Relaxed surfaces of MnFe6Co2 (C2/m)

Miller indices refer to the conventional cell with roughly a = 11.8 Å, b = 4.0 Å, c = 4.7 Å, beta = 111.6°. A slab's termination, or an adsorbate's site, needn't be the most stable one. Unless it was free, the lattice is the bulk crystal's, which may come from another functional.

A (13-2) slab (18 Co, 54 Fe and 9 Mn atoms, net moment 217.4 μB), relaxed in r2SCAN:
81
Lattice="6.3687 0 0 -1.7528 14.2809 0 0 0 23.6346" pbc="T T F"
Mn 4.556 14.068 7.036
Fe 0.562 11.022 7.135
Fe 1.776 1.556 7.181
Fe 3.856 2.93 7.197
Fe 5.749 4.707 7.252
Co 1.238 6.327 7.308
Co 3.133 7.89 7.32
Fe 4.985 9.462 7.252
Fe 2.526 12.474 7.28
Fe 5.844 2.079 8.229
Mn 3.303 5.293 8.176
Fe 5.178 6.957 8.232
Fe 0.701 8.46 8.245
Fe 3.807 0.488 8.304
Fe 1.363 3.655 8.289
Fe 2.621 10.054 8.322
Co 4.559 11.62 8.319
Co 0.147 13.138 8.334
Co 3.201 2.615 9.443
Fe 1.276 1 9.483
Co 5.157 4.179 9.464
Fe 0.688 5.802 9.481
Fe 2.606 7.419 9.471
Fe 4.523 8.925 9.524
Mn 0.085 10.526 9.513
Fe 2.009 12.144 9.517
Fe 3.927 13.653 9.464
Mn 5.108 1.542 10.632
Fe 0.656 3.165 10.598
Fe 2.579 4.668 10.618
Fe 4.505 6.299 10.646
Co 0.045 7.904 10.648
Fe -0.503 12.711 10.638
Co 1.995 9.461 10.697
Fe 3.925 11.065 10.691
Fe 1.432 14.203 10.671
Co 0.642 0.462 11.82
Fe 2.572 2.074 11.796
Fe 4.507 3.719 11.775
Fe 0.061 5.204 11.821
Mn 1.966 6.821 11.817
Fe 3.87 8.438 11.814
Fe 1.359 11.568 11.839
Co 3.289 13.18 11.814
Fe -0.575 9.923 11.86
Fe 0.007 2.577 12.943
Co 1.936 4.182 12.937
Fe 4.434 0.931 12.996
Co 3.887 5.738 12.987
Fe -0.574 7.343 12.988
Fe 1.352 8.975 13.017
Fe 3.275 10.478 13.037
Mn -1.177 12.1 13.003
Fe 0.746 13.72 12.964
Fe 1.922 1.498 14.118
Mn 3.847 3.116 14.122
Fe 5.777 4.717 14.111
Fe 1.326 6.223 14.163
Fe 3.243 7.84 14.154
Co 5.143 9.463 14.17
Co 0.731 11.027 14.192
Fe 2.655 12.642 14.152
Fe -1.749 14.27 14.17
Co 3.784 0.504 15.301
Co 5.741 2.022 15.316
Fe 1.311 3.588 15.313
Fe 2.568 9.987 15.345
Fe 0.124 13.154 15.331
Fe 3.23 5.182 15.39
Fe 5.122 6.685 15.403
Fe 4.456 11.563 15.406
Mn 0.628 8.349 15.458
Co 0.798 5.752 16.314
Co 2.694 7.315 16.327
Fe 1.405 1.168 16.354
Fe 5.315 4.181 16.383
Fe 4.551 8.935 16.383
Fe 0.075 10.712 16.438
Fe 3.369 2.62 16.499
Fe 2.155 12.086 16.453
Mn 3.992 13.855 16.599
